Relaxed structures: amorphous SiO2/HfO2 with an oxide layer of 50% Sc and 50% Ti

Each slab has the added oxide between SiO2 below and HfO2 above. Learned potentials melted, quenched and relaxed it. DFT then relaxed only its middle, for up to 12 steps.

A slab (Hf24O110Sc4Si24Ti4), relaxed in r2SCAN:
166
Lattice="10.5 0 0 0 10.5 0 0 0 29" pbc="T T F"
O 2.502 4.258 5.176
O 5.231 5.897 5.398
O 10.445 3.09 5.594
Si 3.899 4.96 5.825
O 7.493 2.953 6.019
O 7.966 6.501 6.054
Si 1.437 3.488 6.189
O 4.702 3.563 6.153
Si 9.06 3.06 6.534
Si 6.396 6.218 6.542
O 0.376 6.528 6.567
O 3.147 6.063 6.798
O 2.119 2.193 6.853
Si 6.14 3.351 6.902
Si 9.309 6.097 6.937
O 9.16 4.525 7.179
O 5.918 7.503 7.397
O 1.319 4.409 7.548
O 6.425 4.864 7.479
Si 1.668 5.991 7.488
O 9.197 1.808 7.568
O 5.834 2.175 7.972
O 5.696 10.062 8.136
O 3.481 0.656 8.217
Si 2.323 1.757 8.405
O 9.209 6.753 8.386
Si 5.029 0.92 8.636
Si 6.169 8.598 8.557
O 7.749 8.847 8.748
O 0.892 1.212 8.927
O 1.892 6.64 8.968
Si 9.854 1.72 9.05
O 2.954 2.787 9.504
Si 8.597 7.693 9.525
O 9.828 3.16 9.87
O 5.321 8.204 9.87
O 9.04 0.722 10.037
O 4.973 1.165 10.226
Si 1.867 6.189 10.522
O 7.471 7.014 10.497
O 9.762 8.168 10.545
Si 4.077 2.437 10.634
O 0.503 5.364 10.656
O 5.097 3.688 10.815
O 3.016 5.199 11.1
Si 6.057 7.536 11.147
Si 10.357 3.993 11.164
O 1.969 7.53 11.42
Si 8.526 0.725 11.599
O 5.346 6.188 11.597
Si 4.463 4.893 11.727
O 7.283 1.685 11.83
O 0.882 3.075 12.029
O 3.42 2.207 12.065
Si 9.348 8.429 12.112
O 8.321 9.668 12.064
O 9.248 4.468 12.25
O 5.913 8.481 12.425
O 9.711 1.187 12.606
O 8.742 7.081 12.748
Sc 6.524 3.004 13.037
Si 1.554 7.825 12.952
O 0.192 8.807 12.983
Si 0.456 1.998 13.158
O 4.74 4.34 13.223
Si 8.678 5.564 13.32
O 1.656 0.899 13.43
Si 3.231 1.378 13.427
O 4.368 0.283 13.513
O 7.194 4.908 13.462
O 1.102 6.482 13.712
O 2.578 8.812 13.712
Hf 4.674 8.861 13.925
O 4.18 6.879 14.341
Ti 5.619 5.693 14.463
O 0.162 2.692 14.578
O 3.353 2.341 14.738
O 7.012 2.345 14.758
O 9.306 5.697 14.831
O 6.833 7.028 14.885
Sc 0.864 9.52 15.272
Ti 0.659 6.27 15.574
O 5.183 9.018 15.81
O 9.492 8.607 15.874
O 5.209 5.114 16.04
O 1.671 7.745 15.958
O 10.28 0.527 16.099
Si 0.023 2.152 16.118
O 2.015 5.231 16.141
Hf 8.248 7.047 16.22
Sc 3.535 6.802 16.284
O 2.49 0.02 16.384
Ti 3.371 1.676 16.394
O 5.215 1.196 16.528
Ti 6.98 1.959 16.496
O 9.211 2.857 16.746
O 1.449 2.46 16.897
O 10.019 6.249 17.184
O 7.433 0.318 17.279
Hf 5.656 9.707 17.589
O 3.752 3.046 17.733
O 6.982 3.29 17.701
O 7.374 5.833 17.74
O 7.425 8.376 17.674
O 3.784 8.29 17.825
Hf 9.183 9.771 17.786
Hf 2.163 4.417 18.041
O 3.823 5.701 18.006
O 0.539 8.867 18.06
Sc 5.547 4.607 18.22
Hf 8.826 4.364 18.256
O 0.283 4.044 18.436
Hf 2.333 9.785 18.396
O 4.265 0.273 18.673
O 9.769 0.806 18.788
O 1.853 6.125 19.278
O 1.951 0.927 19.414
Hf 0.2 7.249 19.405
Hf 0.296 2.258 19.516
Hf 3.869 7.126 19.512
Hf 7.308 7.217 19.458
Hf 3.845 2.045 19.567
O 9.078 6.056 19.63
O 5.638 6.069 19.688
O 5.641 8.621 19.698
O 9.015 8.655 19.732
O 9.023 3.298 19.931
O 2.23 3.371 19.897
O 5.304 3.356 19.874
O 2.219 8.553 19.985
O 0.317 2.183 21.571
O 3.814 2.183 21.571
O 7.316 2.186 21.57
O 0.318 7.434 21.573
O 3.815 7.434 21.574
O 7.319 7.435 21.573
O 0.322 4.711 21.767
O 3.821 4.71 21.767
O 7.322 4.712 21.765
O 0.321 9.959 21.767
O 3.82 9.959 21.767
O 7.321 9.961 21.764
Hf 2.071 3.595 22.057
Hf 5.571 3.596 22.055
Hf 9.071 3.597 22.055
Hf 2.07 8.846 22.058
Hf 5.57 8.847 22.056
Hf 9.07 8.847 22.057
Hf 0.321 0.932 23.155
Hf 3.821 0.932 23.155
Hf 7.322 0.933 23.153
Hf 0.323 6.182 23.157
Hf 3.823 6.18 23.157
Hf 7.322 6.181 23.156
O 2.067 2.225 23.53
O 5.568 2.226 23.526
O 9.068 2.226 23.526
O 2.068 7.475 23.532
O 5.568 7.476 23.529
O 9.07 7.476 23.53
O 2.074 5.033 23.582
O 5.573 5.035 23.581
O 9.072 5.035 23.581
O 2.071 10.284 23.581
O 5.572 10.285 23.58
O 9.071 10.285 23.581

A slab (Hf24O110Sc4Si24Ti4), relaxed in r2SCAN:
166
Lattice="10.5 0 0 0 10.5 0 0 0 28" pbc="T T F"
O 4.016 4.548 5.007
O 1.372 5.433 5.126
O 9.2 5.596 5.079
O 5.059 8.904 5.087
O 6.581 5.103 5.213
O 3.246 7.139 5.186
O 7.426 7.683 5.252
O 7.062 10.428 5.325
O 5.934 2.507 5.37
O 8.515 2.015 5.474
O 2.529 9.743 5.465
O 0.161 3.307 5.646
Si 2.9 5.617 5.594
Si 5.436 4.038 5.678
Si 7.759 6.128 5.661
O 0.315 0.647 5.776
Si 0.003 4.905 5.8
Si 3.629 8.592 5.758
Si 6.535 8.962 5.753
Si 7.073 1.446 5.904
Si 9.963 1.967 6.176
Si 1.467 10.311 6.55
O 2.956 5.472 7.219
O 5.168 4.098 7.293
O 7.894 6.068 7.272
O 0.84 8.974 7.268
O 10.377 5.223 7.399
O 3.792 8.636 7.394
O 6.391 8.9 7.393
O 7.075 1.338 7.523
O 2.117 0.875 7.623
O 9.82 1.981 7.796
O 5.305 6.587 7.753
Si 4.356 5.309 8.018
O 4.625 1.343 8.102
Si 5.158 8.145 8.135
Si 9.157 5.873 8.252
Si 3.153 1.256 8.782
Si 6.109 1.605 8.789
O 9.808 7.32 8.811
Si 0.233 8.694 8.756
O 9.707 10.006 8.97
Si 9.757 1.167 9.178
O 6.433 3.134 9.312
O 2.732 2.701 9.353
O 8.62 4.868 9.407
O 3.949 5.009 9.571
O 4.571 8.376 9.633
O 1.609 8.572 9.72
O 3.202 0.144 9.945
O 8.679 2.197 9.867
O 6.453 0.593 10.028
Si 7.846 3.56 9.997
Si 3.147 9.048 10.203
O 0.379 1.185 10.34
Si 3.287 3.774 10.426
O 4.518 3.048 11.238
Si 7.007 0.255 11.547
O 7.572 3.908 11.562
O 2.193 4.087 11.567
O 8.593 0.616 11.789
Si 10.2 0.965 11.827
O 3.409 8.803 11.77
O 6.837 9.211 11.912
O 10.428 2.438 12.501
O 0.513 10.289 12.55
O 6.038 1.142 12.576
Ti 4.809 2.425 12.859
O 6.579 6.085 12.921
Si 7.177 4.552 12.964
Ti 1.274 3.45 13.101
O 9.239 7.191 13.245
Sc 7.454 8.065 13.348
Si 3.362 8.528 13.346
O 3.102 2.127 13.567
O 2.045 7.622 13.577
Sc 0.153 8.615 13.6
O 5.816 3.845 13.652
O 0.571 4.977 13.692
O 4.659 7.752 14.019
O 8.271 4.482 14.134
O 3.136 9.93 14.148
O 8.654 9.582 14.29
O 3.575 5.154 14.553
Hf 5.302 5.939 14.612
Ti 2.079 0.816 14.734
O 0.996 2.476 14.872
Sc 1.845 6.024 14.912
Hf 9.332 5.978 14.967
O 0.453 10.351 15.17
O 7.362 7.072 15.267
O 0.269 7.461 15.289
Si 9.346 10.322 15.526
O 8.812 1.215 16.215
O 0.32 4.983 16.186
O 2.702 1.073 16.428
Hf 0.375 2.985 16.709
O 5.393 6.399 16.675
O 2.364 6.529 16.841
O 9.233 9.291 16.831
O 5.695 1.221 16.881
O 5.665 3.75 16.853
O 8.932 3.721 16.98
O 9.031 6.692 17.009
O 5.725 8.859 17.013
O 2.312 3.61 17.079
Ti 7.228 7.576 17.131
O 2.243 9.002 17.09
Hf 7.325 2.511 17.228
Hf 4.018 2.467 17.29
Sc 0.461 7.818 17.264
Hf 3.907 7.797 17.401
O 0.413 1.173 18.032
Hf 5.589 5.126 18.42
Hf 2.11 5.183 18.409
Hf 9.248 5.21 18.415
Hf 5.759 10.355 18.413
Hf 2.128 10.498 18.37
O 7.217 6.373 18.523
Hf 9.234 10.486 18.486
O 3.884 1.097 18.713
O 7.531 1.134 18.661
O 0.459 6.385 18.704
O 0.375 3.867 18.816
O 3.919 6.357 18.8
O 7.503 9.072 18.811
O 3.998 3.798 18.896
O 7.316 3.824 18.881
O 4.003 9.117 18.926
O 0.391 9.222 18.921
O 2.178 4.995 20.538
O 5.68 4.997 20.537
O 9.178 4.995 20.536
O 2.177 10.248 20.549
O 5.679 10.246 20.547
O 9.176 10.247 20.552
O 2.178 2.467 20.736
O 5.675 2.468 20.737
O 9.176 2.468 20.738
O 2.178 7.721 20.741
O 5.676 7.72 20.741
O 9.178 7.72 20.742
Hf 0.428 3.582 21.019
Hf 3.927 3.581 21.021
Hf 7.426 3.582 21.019
Hf 0.428 8.835 21.034
Hf 3.928 8.833 21.032
Hf 7.427 8.834 21.032
Hf 2.177 0.998 22.131
Hf 5.677 0.996 22.131
Hf 9.176 1 22.133
Hf 2.177 6.243 22.124
Hf 5.676 6.243 22.124
Hf 9.176 6.242 22.124
O 0.427 2.143 22.548
O 7.425 2.143 22.549
O 0.427 4.947 22.494
O 3.928 4.947 22.494
O 7.43 4.948 22.494
O 0.428 10.201 22.509
O 3.931 10.199 22.506
O 7.425 10.201 22.508
O 3.925 2.141 22.552
O 0.427 7.387 22.553
O 3.926 7.387 22.553
O 7.425 7.388 22.552

A slab (Hf24O110Sc4Si24Ti4), relaxed in r2SCAN:
166
Lattice="10.5 0 0 0 10.5 0 0 0 29" pbc="T T F"
O 4.233 2.712 5.325
O 6.726 3.791 5.255
O 1.91 1.123 5.715
O 9.252 4.657 5.752
Si 5.255 3.833 5.941
O 4.84 5.424 5.919
O 0.233 6.815 6.069
O 0.331 9.541 6.09
Si 3.357 1.663 6.242
Si 7.985 3.82 6.283
O 4.16 0.255 6.469
O 8.543 8.26 6.544
O 8.288 2.269 6.602
Si 10.364 5.351 6.707
Si 10.164 8.204 6.704
Si 1.011 0.326 6.816
O 1.026 4.237 6.85
O 6.202 9.382 6.943
O 4.175 7.852 7.075
Si 4.406 6.244 7.285
Si 4.647 9.438 7.322
O 10.489 1.35 7.522
O 2.946 2.609 7.523
O 5.408 3.419 7.537
Si 7.622 9.087 7.597
O 7.623 4.59 7.673
O 3.037 5.492 7.676
Si 8.918 1.454 7.84
Si 2.288 4.052 7.851
O 8.337 10.475 7.934
O 1.908 10.267 8.04
O 9.9 5.67 8.239
O 10.433 8.205 8.318
Si 6.268 4.406 8.527
O 5.475 5.844 8.493
O 4.267 9.809 8.864
O 7.386 8.302 8.982
O 8.599 2.178 9.238
Si 10.288 6.881 9.245
O 2.044 4.041 9.445
Si 1.381 0.08 9.616
O 1.359 1.662 9.862
O 6.598 3.862 9.983
O 1.174 6.739 10.06
O 10.487 10.068 10.178
Si 3.886 9.282 10.339
Si 7.62 2.666 10.405
O 9.13 6.979 10.361
Si 2.201 2.839 10.518
O 3.607 7.693 10.547
Si 7.781 7.881 10.492
O 2.5 10.011 10.652
O 6.74 1.429 10.881
O 3.699 2.44 10.937
Si 2.284 6.968 11.185
O 7.982 9.222 11.317
O 6.699 7.002 11.362
O 4.948 9.839 11.482
O 8.451 3.215 11.702
Sc 9.455 10.242 11.828
Sc 5.161 1.646 11.925
O 1.403 3.294 11.883
O 2.71 5.564 11.858
O 1.699 7.836 12.456
Si 2.036 4.435 12.817
Si 6.73 7.013 13.004
Si 5.2 9.487 13.104
O 8.601 1.079 13.229
Si 8.043 2.605 13.158
O 6.415 2.717 13.391
O 3.937 8.623 13.548
O 6.478 8.584 13.48
O 8.142 6.498 13.555
O 9.83 9.387 13.603
O 5.295 0.496 13.674
O 3.285 3.874 13.705
O 5.554 6.112 13.671
O 0.905 4.983 13.849
Si 2.466 8.066 13.866
O 8.807 3.491 14.314
Sc 9.523 5.479 14.352
O 2.676 6.631 14.664
Hf 4.288 5.129 14.786
O 1.816 9.21 14.814
Ti 9.015 10.274 14.831
Ti 5.884 1.937 15.193
O 10.262 0.846 15.64
O 0.037 6.919 15.575
O 7.572 1.47 15.653
O 5.308 3.714 15.788
Ti 1.362 5.688 15.934
O 4.685 0.957 16.121
Hf 9.431 2.547 16.101
O 10.358 4.441 16.108
O 8.669 9.03 16.179
Ti 2.388 9.478 16.52
O 3.137 5.046 16.565
O 3.503 8.19 16.661
Hf 9.649 7.861 17.34
O 0.895 9.04 17.591
O 8.456 3.173 17.687
O 8.587 6.107 17.742
O 0.866 6.122 17.821
O 0.505 2.852 17.9
O 5.642 6.125 17.907
O 5.961 2.616 17.985
Hf 4.642 4.238 18.004
O 5.885 9.656 18.022
Hf 4.8 0.93 18.112
Sc 4.795 7.966 18.24
O 3.043 10.349 18.183
Hf 9.849 4.576 18.309
O 3.456 2.463 18.385
O 8.482 8.271 18.988
O 3.168 4.738 19.312
O 8.321 0.92 19.363
Hf 7.372 2.68 19.433
Hf 1.773 2.76 19.376
Hf 7.169 6.139 19.355
O 3.135 7.913 19.415
Hf 1.973 6.279 19.548
Hf 1.695 9.529 19.481
Hf 7.281 9.759 19.501
O 5.9 4.442 19.821
O 8.442 4.504 19.793
O 1.029 0.912 19.922
O 0.656 4.498 19.949
O 5.783 0.935 19.972
O 6.022 7.847 19.953
O 0.599 7.884 19.984
O 1.843 2.684 21.589
O 7.092 2.687 21.589
O 1.84 6.175 21.591
O 7.091 6.177 21.591
O 1.838 9.675 21.587
O 7.088 9.68 21.585
O 4.565 2.677 21.789
O 9.813 2.678 21.783
O 4.562 6.175 21.79
O 9.813 6.177 21.787
O 4.56 9.673 21.783
O 9.811 9.679 21.777
Hf 0.426 0.928 22.069
Hf 5.674 0.925 22.071
Hf 0.429 4.428 22.073
Hf 5.679 4.427 22.077
Hf 0.425 7.927 22.07
Hf 5.674 7.925 22.073
Hf 3.09 2.674 23.176
Hf 8.341 2.676 23.173
Hf 3.089 6.172 23.178
Hf 8.34 6.177 23.176
Hf 3.088 9.671 23.174
Hf 8.339 9.677 23.169
O 1.792 0.929 23.543
O 7.043 0.931 23.542
O 1.792 7.924 23.546
O 7.044 7.932 23.544
O 4.233 0.919 23.596
O 9.485 0.925 23.594
O 1.796 4.427 23.551
O 4.238 4.423 23.603
O 7.046 4.43 23.552
O 9.488 4.426 23.596
O 4.233 7.924 23.601
O 9.485 7.93 23.595

A slab (Hf24O110Sc4Si24Ti4), relaxed in r2SCAN:
166
Lattice="10.5 0 0 0 10.5 0 0 0 29" pbc="T T F"
O 2.177 1.953 5.028
O 4.917 3.121 5.29
O 10.025 1.533 5.446
O 7.594 2.522 5.542
O 1.139 9.95 5.548
O 7.888 10.375 5.675
Si 1.027 1.058 5.806
Si 3.613 2.255 5.801
O 4.228 0.771 5.975
Si 8.544 1.323 6.091
Si 6.32 3.353 6.127
O 6.665 4.953 6.135
O 7.317 7.693 6.072
O 0.892 7.412 6.287
O 9.104 5.886 6.408
O 3.289 8.769 6.426
O 0.946 4.78 6.629
Si 1.653 8.799 6.595
Si 7.544 6.204 6.715
Si 7.343 9.203 6.675
Si 0.102 6.146 6.936
Si 4.272 9.977 6.945
O 3.107 3.1 7.101
O 5.803 9.532 7.067
O 1.308 1.248 7.412
O 6.145 2.661 7.606
Si 2.081 4.221 7.636
O 8.712 1.345 7.735
O 3.034 5.487 7.992
O 8.376 9.32 7.955
O 1.35 9.315 8.137
O 3.615 0.023 8.33
O 7.179 6.339 8.294
Si 2.012 0.276 8.523
O 10.498 6.438 8.516
Si 8.544 0.18 8.859
O 1.309 3.757 9.003
Si 6.254 2.047 9.123
O 5.213 5.399 9.333
O 7.048 0.627 9.368
Si 3.695 5.907 9.42
O 3.632 7.542 9.628
Si 6.501 6.271 9.721
O 1.699 0.934 9.901
O 4.849 1.828 9.917
O 7.096 3.117 9.942
Si 0.03 6.92 10.069
O 9.525 10.394 10.098
O 6.094 7.737 10.282
O 9.471 3.858 10.374
Si 0.583 4.062 10.419
O 9.012 7.171 10.601
O 0.713 8.347 10.561
O 3.24 5.211 10.816
O 0.711 5.646 10.815
Si 4.611 8.252 10.757
Si 7.968 3.988 10.925
O 7.299 5.46 10.876
O 4.551 9.849 10.857
Si 4.585 0.922 11.255
Si 10.386 9.59 11.255
Si 1.663 1.417 11.437
O 1.109 2.946 11.497
O 3.18 1.35 11.955
O 0.71 0.241 12.058
Si 8.684 7.324 12.207
O 4.205 7.638 12.21
O 5.727 1.238 12.351
O 9.431 8.872 12.397
O 7.796 3.522 12.48
Ti 3.69 5.849 12.499
O 7.258 7.79 12.808
O 9.209 6.069 13.053
O 5.34 5.552 13.319
Ti 6.857 2.169 13.44
O 2.268 5.718 13.454
O 8.05 1.021 13.927
Sc 7.952 9.538 13.931
Sc 7.918 4.92 14.169
Ti 5.808 7.151 14.176
Sc 0.861 4.933 14.595
O 6.147 9.151 14.656
O 6.368 3.236 14.839
O 1.533 3.157 14.912
O 1.077 9.106 14.917
O 9.34 3.965 15.022
O 7.033 6.373 15.32
O 4.432 7.358 15.31
O 8.983 8.832 15.351
O 0.088 6.644 15.575
O 3.508 10.456 15.568
Si 10.42 8.264 15.713
Hf 4.962 9.248 16.22
Ti 2.075 9.737 16.326
O 2.2 5.17 16.45
Hf 9.137 2.927 16.778
Hf 1.93 3.17 16.792
O 0.309 1.696 16.885
O 7.39 1.769 16.889
O 3.886 2.421 16.946
Hf 5.819 3.215 16.901
O 3.191 8.501 17.194
O 7.657 4.317 17.272
O 5.229 5.087 17.341
Sc 3.685 6.412 17.275
O 0.508 8.511 17.255
O 0.079 4.207 17.495
Hf 7.084 6.222 17.519
O 5.746 7.809 17.515
Hf 0.338 6.159 17.628
O 8.883 7.121 17.625
O 5.481 10.442 17.891
O 2.069 0.09 18.06
O 9.079 10.335 18.265
O 2.048 6.632 18.457
Hf 7.372 0.871 18.75
Hf 3.826 1.175 18.722
Hf 0.245 0.879 18.803
O 9.058 2.334 18.894
O 5.644 2.42 18.866
O 2.091 2.476 18.907
Hf 9.122 8.437 19.27
Hf 2.174 8.501 19.276
Hf 5.492 8.539 19.425
O 7.146 6.799 19.506
O 4.066 7.023 19.519
O 10.424 6.778 19.561
O 0.415 9.469 19.75
O 7.285 9.469 19.665
O 3.801 9.702 19.692
O 3.829 4.284 20.435
O 0.323 4.244 20.474
O 7.333 4.233 20.465
O 0.31 1.706 20.68
O 7.312 1.666 20.665
O 3.863 1.759 20.663
Hf 2.072 3.311 20.879
Hf 5.576 3.31 20.892
Hf 9.078 3.272 20.876
O 2.051 7.719 21.282
O 5.553 7.718 21.276
O 9.066 7.715 21.28
Hf 0.323 6.182 21.48
Hf 3.823 6.185 21.479
Hf 7.328 6.183 21.478
O 5.562 10.291 21.947
O 2.072 5.196 21.977
O 5.573 5.199 21.976
O 9.072 5.192 21.986
O 2.056 10.29 21.958
O 9.056 10.286 21.961
Hf 0.302 0.888 22.506
Hf 3.804 0.891 22.495
Hf 7.305 0.89 22.507
O 2.062 2.226 22.661
O 5.561 2.226 22.663
O 9.063 2.222 22.679
Hf 2.059 8.622 23.087
Hf 5.56 8.627 23.082
Hf 9.062 8.618 23.088
O 0.313 7.367 23.225
O 3.813 7.371 23.219
O 7.313 7.373 23.216
O 0.308 9.808 23.807
O 3.815 9.813 23.799
O 7.302 9.811 23.807

A slab (Hf24O110Sc4Si24Ti4), relaxed in r2SCAN:
166
Lattice="10.5 0 0 0 10.5 0 0 0 29" pbc="T T F"
O 7.251 0.693 5.39
O 0.292 7.362 5.421
O 4.544 0.043 5.474
O 1.915 9.595 5.545
O 9.718 9.804 5.506
O 3.735 7.748 5.615
O 0.119 4.393 5.838
O 5.562 2.706 5.864
Si 5.759 1.071 6.027
Si 0.486 8.895 5.99
Si 3.477 9.357 5.996
Si 8.717 0.44 6.122
O 9.642 1.796 6.12
O 4.323 5.068 6.12
Si 0.344 5.976 6.317
Si 3.5 6.407 6.577
Si 5.507 4.121 6.736
Si 10.071 3.192 6.832
O 1.92 6.02 6.795
O 6.832 5.11 6.867
O 9.479 6.137 7.247
O 5.866 0.78 7.623
O 8.721 3.647 7.597
O 0.529 8.757 7.624
O 3.595 9.379 7.624
O 8.28 10.356 7.593
Si 8.234 5.179 7.734
O 0.654 3.058 8.049
O 4.152 6.838 8.004
O 6.113 8.684 8.01
O 5.189 3.599 8.243
Si 6.819 10.139 8.276
Si 4.563 8.34 8.428
O 0.574 0.648 8.62
Si 0.458 9.596 8.996
O 8.044 5.512 9.303
Si 0.537 2.065 9.366
Si 5.071 4.029 9.808
O 9.592 9.56 9.833
O 1.626 8.953 9.869
O 6.78 10.328 9.864
O 4.489 8.201 10.048
O 4.582 5.525 10.224
O 9.719 2.166 10.345
O 1.718 2.154 10.457
O 4.055 2.983 10.453
O 6.486 3.68 10.566
O 10.455 5.45 10.63
Si 8.875 5.903 10.642
O 8.575 7.479 10.778
Si 4.146 6.912 11.023
Si 9.242 8.864 11.23
Si 2.787 2.889 11.422
O 2.55 7.114 11.414
Si 1.71 8.528 11.425
Si 6.669 10.349 11.46
O 6.053 1.307 11.84
O 2.252 4.406 11.759
Si 6.597 2.817 11.945
Si 9.651 2.264 11.989
Si 0.714 4.898 11.998
O 8.3 5.319 12.04
O 0.143 8.517 12.011
O 8.151 9.837 11.968
O 2.489 9.664 12.188
O 5.592 9.487 12.293
O 8.122 2.578 12.394
O 5.021 6.834 12.379
O 0.023 3.512 12.49
O 10.202 0.989 12.841
O 3.232 2.117 12.781
Sc 6.509 5.652 12.855
O 5.72 3.67 13.027
O 0.453 5.932 13.2
Sc 3.702 0.048 13.305
O 7.62 7.463 13.456
Ti 6.281 8.655 13.897
Hf 9.205 6.15 14.162
O 4.294 8.812 14.324
Sc 4.274 2.974 14.506
Ti 0.196 0.505 14.553
O 7.424 5.179 14.554
O 1.925 0.12 14.718
O 6.813 10.139 14.708
O 4.398 1.082 15.05
O 9.728 4.553 15.426
O 9.674 7.451 15.548
O 0.264 1.959 15.562
O 6.165 7.563 15.615
O 8.173 1.902 15.678
O 2.608 3.188 15.654
O 5.873 3.04 15.846
Hf 7.73 3.851 15.999
O 9.73 10.039 15.995
Hf 6.274 0.97 16.148
Ti 0.901 3.972 16.168
Hf 4.083 8.437 16.186
Sc 2.582 1.165 16.468
Si 9.658 8.545 16.708
O 5.433 9.618 16.983
O 1.405 5.351 17.173
O 2.89 9.675 17.208
Hf 9.524 1.49 17.289
Ti 6.6 7.243 17.297
O 7.343 5.561 17.356
O 4.589 6.817 17.355
O 8.229 8.37 17.595
O 7.67 0.554 17.698
O 0.96 0.731 17.745
O 0.356 3.183 17.744
O 4.432 1.35 17.755
O 0.307 8.415 17.835
O 8.406 3.189 17.879
Hf 4.455 9.937 18.86
Hf 1.09 4.604 19.044
O 6.006 8.343 19.035
Hf 1.251 9.738 18.966
O 2.683 3.342 19.111
Hf 7.658 4.511 19.192
Hf 7.705 9.737 19.157
O 6.074 3.288 19.27
Hf 4.306 6.808 19.332
O 3.131 8.428 19.307
O 9.629 0.007 19.49
Hf 4.336 2.468 19.455
O 9.65 5.251 19.64
O 6.066 0.392 19.744
O 2.888 0.527 19.723
O 2.644 5.83 19.722
O 6.126 5.859 19.723
O 0.917 4.32 21.323
O 4.416 4.318 21.321
O 7.914 4.321 21.324
O 0.918 9.571 21.32
O 4.415 9.567 21.322
O 7.914 9.57 21.319
O 0.917 1.597 21.516
O 4.415 1.594 21.516
O 7.915 1.596 21.515
O 0.915 6.846 21.514
O 4.415 6.843 21.515
O 7.915 6.845 21.515
Hf 2.665 0.48 21.807
Hf 6.165 0.48 21.806
Hf 9.665 0.483 21.802
Hf 2.664 5.729 21.804
Hf 6.164 5.729 21.806
Hf 9.664 5.731 21.807
Hf 0.917 3.066 22.907
Hf 4.416 3.064 22.904
Hf 7.916 3.065 22.906
Hf 0.916 8.316 22.903
Hf 4.416 8.313 22.905
Hf 7.916 8.316 22.902
O 2.666 1.916 23.333
O 6.166 1.915 23.332
O 9.665 1.917 23.331
O 2.666 4.357 23.277
O 6.163 4.356 23.279
O 9.665 4.359 23.279
O 2.664 7.165 23.329
O 6.166 7.165 23.331
O 9.665 7.168 23.33
O 2.665 9.606 23.279
O 6.166 9.607 23.277
O 9.665 9.609 23.272
